Relaxed structures: W(110) on LiF(001) (rock salt structure)

The metal film is strained to fit the substrate, and the learned potential PET-MAD placed it. DFT then relaxed the substrate's upper half and the film's two nearest planes, with the rest of the film rigid.

The substrate's slab alone (40 F and 40 Li atoms), relaxed in r2SCAN+rVV10:
80
Lattice="5.619 5.619 0 -5.619 5.619 0 0 0 28.7453" pbc="T T F"
F -1.405 1.407 5.5
F 1.404 1.407 5.5
F -4.215 4.216 5.5
F -1.405 4.216 5.5
F 1.404 4.216 5.5
F 4.214 4.216 5.5
F -1.405 7.026 5.5
F 1.404 7.026 5.5
Li 0 0.003 5.559
Li -2.809 2.812 5.559
Li 0 2.812 5.559
Li 2.81 2.812 5.559
Li -2.809 5.622 5.559
Li 0 5.622 5.559
Li 2.81 5.622 5.559
Li 0 8.431 5.559
F 0 0.002 7.512
Li -1.404 1.407 7.5
Li 1.405 1.407 7.5
F -2.809 2.812 7.512
F 0 2.812 7.512
F 2.81 2.811 7.512
Li -4.214 4.216 7.5
Li -1.404 4.216 7.5
Li 1.405 4.216 7.5
Li 4.215 4.216 7.5
F -2.809 5.621 7.512
F 0 5.621 7.512
F 2.81 5.621 7.512
Li -1.404 7.026 7.5
Li 1.405 7.026 7.5
F 0 8.431 7.512
Li 0 0 9.497
F -1.405 1.405 9.497
F 1.405 1.405 9.497
Li -2.809 2.81 9.497
Li 0 2.809 9.497
Li 2.809 2.809 9.497
F -4.214 4.214 9.497
F -1.405 4.214 9.497
F 1.405 4.214 9.497
F 4.214 4.214 9.497
Li -2.809 5.619 9.497
Li 0 5.619 9.497
Li 2.809 5.619 9.497
F -1.405 7.024 9.497
F 1.405 7.024 9.497
Li 0 8.428 9.497
Li 1.402 1.402 11.489
F -0.003 2.807 11.477
F 2.807 2.807 11.477
Li -1.407 4.211 11.489
Li 1.402 4.211 11.489
Li 4.211 4.211 11.489
F -2.812 5.616 11.477
F -0.003 5.616 11.477
F 2.807 5.616 11.477
F 5.616 5.616 11.477
Li -1.407 7.021 11.489
Li 1.402 7.021 11.489
Li 4.212 7.021 11.489
F -0.003 8.426 11.477
F 2.807 8.426 11.477
Li 1.402 9.83 11.489
Li -0.004 2.808 13.426
Li 2.805 2.808 13.426
Li -2.814 5.617 13.426
Li -0.004 5.617 13.426
Li 2.805 5.617 13.426
Li 5.615 5.617 13.426
Li -0.004 8.427 13.426
Li 2.805 8.427 13.426
F -1.407 4.208 13.485
F 1.403 4.208 13.485
F -4.216 7.017 13.485
F -1.407 7.017 13.485
F 1.403 7.017 13.485
F 4.212 7.017 13.485
F -1.407 9.827 13.485
F 1.403 9.827 13.485

The strained film alone (36 W atoms), relaxed in r2SCAN+rVV10:
36
Lattice="5.619 5.619 0 -5.619 5.619 0 0 0 28.7453" pbc="T T F"
W -0.734 2.284 15.823
W 2.388 2.908 15.823
W -2.607 4.157 15.823
W 0.515 4.781 15.823
W 3.637 5.406 15.823
W -4.48 6.03 15.823
W -1.358 6.654 15.823
W 1.764 7.279 15.823
W -0.109 9.152 15.823
W 0.817 2.597 17.988
W -1.056 4.47 17.988
W 2.066 5.094 17.988
W 5.187 5.718 17.988
W -2.929 6.343 17.988
W 0.193 6.967 17.988
W 3.314 7.591 17.988
W -1.68 8.84 17.988
W 1.441 9.464 17.988
W -0.746 2.286 20.227
W 2.375 2.91 20.227
W -2.619 4.159 20.227
W 0.502 4.783 20.227
W 3.624 5.407 20.227
W -4.492 6.031 20.227
W -1.371 6.656 20.227
W 1.751 7.28 20.227
W -0.122 9.153 20.227
W 0.814 2.598 22.462
W -1.058 4.471 22.462
W 2.063 5.095 22.462
W 5.185 5.719 22.462
W -2.931 6.344 22.462
W 0.19 6.968 22.462
W 3.312 7.592 22.462
W -1.683 8.841 22.462
W 1.439 9.465 22.462
